Relaxed structures from a DFT study of a free-standing (110) film of 8 cation layers cut from monoclinic (P21/c) Hf0.5Zr0.5O2; Hf and Zr in alternate planes, with 3 H2O taken up on each face per 38 Å² cell

They can include metastable forms, forms that only their symmetry keeps from distorting, and reference structures, such as a clean host or a free molecule. Many lattices were held, and may come from another functional. Learned potentials proposed many of the starting structures, and made any amorphous part.

A film (12 H, 8 Hf, 38 O and 8 Zr atoms), relaxed in r2SCAN+rVV10:
66
Lattice="5.2694 0 0 -0.8172 7.2492 0 0 0 31.4" pbc="T T F"
H 0.437 4.587 6.978
H 0.085 0.233 7.08
H 3.572 5.494 7.556
O 3.84 7.105 7.62
H 2.372 4.412 7.742
O 3.39 4.514 7.717
O 0.83 4.452 7.845
H 2.598 1.987 8.326
H 1.504 6.023 8.582
O 3.184 2.115 9.081
O 0.479 1.972 9.345
O 1.799 6.611 9.305
Zr 4.69 3.793 9.358
Hf 4.552 0.33 9.619
O 4.522 5.761 10.023
O 1.153 4.119 10.556
Zr 1.916 2.244 10.924
O 3.765 3.335 11.217
Hf 1.04 6.056 11.186
O 0.656 0.544 11.397
O 3.286 0.489 11.36
O -0.279 5.488 12.833
O 2.358 5.57 12.771
O 1.881 2.723 12.919
Zr 4.575 0.045 13.042
Hf 3.69 3.836 13.202
O 4.526 2.014 13.608
O 1.126 0.322 14.199
Zr 1.125 5.718 14.571
Hf 1.057 2.289 14.76
O 2.945 6.858 14.885
O 2.475 3.983 15.009
O -0.166 4.055 14.953
O 2.353 1.822 16.399
O 4.993 1.761 16.448
O 1.091 6.212 16.554
Zr 3.763 3.547 16.66
Hf 3.694 0.115 16.85
O 3.728 5.525 17.22
O 0.33 3.835 17.804
Zr 1.129 1.999 18.218
Hf 0.247 5.79 18.378
O 2.973 3.094 18.524
O 2.466 0.234 18.637
O 5.105 0.325 18.567
O 1.543 5.313 20.05
O 4.174 5.266 20.008
O 1.076 2.5 20.217
Zr 2.963 7.023 20.23
Hf 2.904 3.592 20.501
O 3.69 1.722 20.861
O 0.336 0.082 21.386
Zr 0.266 5.495 21.814
Hf 0.14 2.038 22.045
O 4.347 3.844 22.071
O 2.252 6.43 22.139
O 1.655 3.671 22.332
H 2.546 7.036 22.849
H 2.227 3.792 23.099
O 4.021 1.382 23.548
H 2.457 1.426 23.632
O 1.442 1.325 23.663
H 1.26 0.349 23.845
O 0.17 5.988 23.83
H 4.403 1.27 24.422
H -0.56 5.655 24.358

A film (12 H, 8 Hf, 38 O and 8 Zr atoms), relaxed in r2SCAN+rVV10:
66
Lattice="5.2694 0 0 -0.8172 7.2492 0 0 0 31.6" pbc="T T F"
H 0.607 4.469 7.024
H 0.053 0.37 7.221
H 3.631 5.352 7.703
O 3.861 7.162 7.765
H 1.996 4.332 7.904
O 0.942 4.413 7.923
O 3.45 4.412 7.93
H 2.625 1.991 8.48
H 1.561 6.109 8.688
O 3.175 2.094 9.264
O 0.473 2 9.489
Zr 4.64 3.798 9.543
O 1.816 6.637 9.457
Hf 4.562 0.346 9.755
O 4.548 5.778 10.154
O 1.164 4.135 10.695
Zr 1.901 2.251 11.074
Hf 1.045 6.063 11.333
O 3.756 3.352 11.371
O 3.286 0.494 11.517
O 0.656 0.556 11.544
O 2.355 5.576 12.927
O -0.282 5.498 12.978
O 1.879 2.734 13.073
Zr 4.569 0.055 13.189
Hf 3.683 3.849 13.364
O 4.523 2.026 13.755
O 1.12 0.332 14.351
Zr 1.119 5.731 14.724
Hf 1.051 2.299 14.91
O 2.939 6.87 15.036
O -0.173 4.067 15.105
O 2.468 3.994 15.164
O 2.347 1.832 16.552
O 4.986 1.771 16.6
O 1.086 6.221 16.708
Zr 3.757 3.556 16.814
Hf 3.687 0.124 17.002
O 3.722 5.535 17.372
O 0.323 3.844 17.958
Zr 1.122 2.008 18.369
Hf 0.239 5.8 18.532
O 5.097 0.335 18.72
O 2.965 3.105 18.677
O 2.46 0.244 18.79
O 1.534 5.324 20.205
O 4.165 5.277 20.162
O 1.069 2.509 20.369
Zr 2.954 7.033 20.386
Hf 2.895 3.602 20.654
O 3.681 1.733 21.014
O 0.327 0.092 21.541
Zr 0.257 5.506 21.971
Hf 0.132 2.05 22.197
O 4.338 3.855 22.224
O 2.243 6.441 22.295
O 1.646 3.684 22.486
H 2.538 7.048 23.004
H 2.218 3.805 23.252
O 4.014 1.393 23.701
O 1.436 1.339 23.814
H 2.45 1.439 23.783
H 1.254 0.363 23.998
O 0.161 6.001 23.985
H -0.57 5.671 24.512
H 4.396 1.283 24.576

A film (12 H, 8 Hf, 38 O and 8 Zr atoms), relaxed in r2SCAN+rVV10:
66
Lattice="5.2694 0 0 -0.8172 7.2492 0 0 0 31.5" pbc="T T F"
H 0.43 4.598 6.982
H 0.091 0.235 7.094
H 3.563 5.506 7.56
O 3.829 7.12 7.622
H 2.365 4.424 7.745
O 3.383 4.526 7.719
O 0.822 4.465 7.849
H 2.592 1.999 8.327
H 1.497 6.032 8.587
O 3.176 2.128 9.084
O 0.47 1.984 9.348
O 1.792 6.622 9.31
Zr 4.682 3.805 9.362
Hf 4.542 0.342 9.622
O 4.515 5.774 10.024
O 1.142 4.131 10.561
Zr 1.907 2.255 10.926
O 3.755 3.348 11.22
Hf 1.03 6.069 11.191
O 3.276 0.501 11.364
O 0.646 0.557 11.401
O -0.29 5.501 12.838
O 2.347 5.583 12.778
O 1.872 2.735 12.922
Zr 4.562 0.057 13.047
Hf 3.679 3.849 13.206
O 4.516 2.027 13.611
O 1.113 0.334 14.204
Zr 1.114 5.732 14.581
Hf 1.046 2.302 14.761
O 2.933 6.872 14.892
O 2.464 3.996 15.013
O -0.176 4.067 14.959
O 2.342 1.835 16.401
O 4.983 1.772 16.454
O 1.08 6.223 16.564
Zr 3.752 3.56 16.665
Hf 3.683 0.125 16.859
O 3.717 5.538 17.226
O 0.316 3.847 17.815
Zr 1.118 2.01 18.212
Hf 0.234 5.804 18.392
O 2.958 3.108 18.526
O 2.452 0.254 18.641
O 5.09 0.34 18.581
O 4.156 5.283 20.02
O 1.525 5.335 20.052
O 1.07 2.509 20.22
Zr 2.94 7.045 20.246
Hf 2.9 3.614 20.507
O 3.662 1.736 20.881
O 0.293 0.096 21.414
Zr 0.237 5.51 21.839
Hf 0.173 2.065 22.021
O 4.335 3.844 22.085
O 2.219 6.428 22.147
O 1.645 3.726 22.305
H 2.475 6.963 22.911
H 2.182 3.818 23.099
O 1.373 1.463 23.619
H 2.833 1.534 23.626
O 3.889 1.451 23.615
O 0.129 5.951 23.843
H 1.191 0.53 23.869
H -0.511 5.499 24.398
H 4.218 1.419 24.518
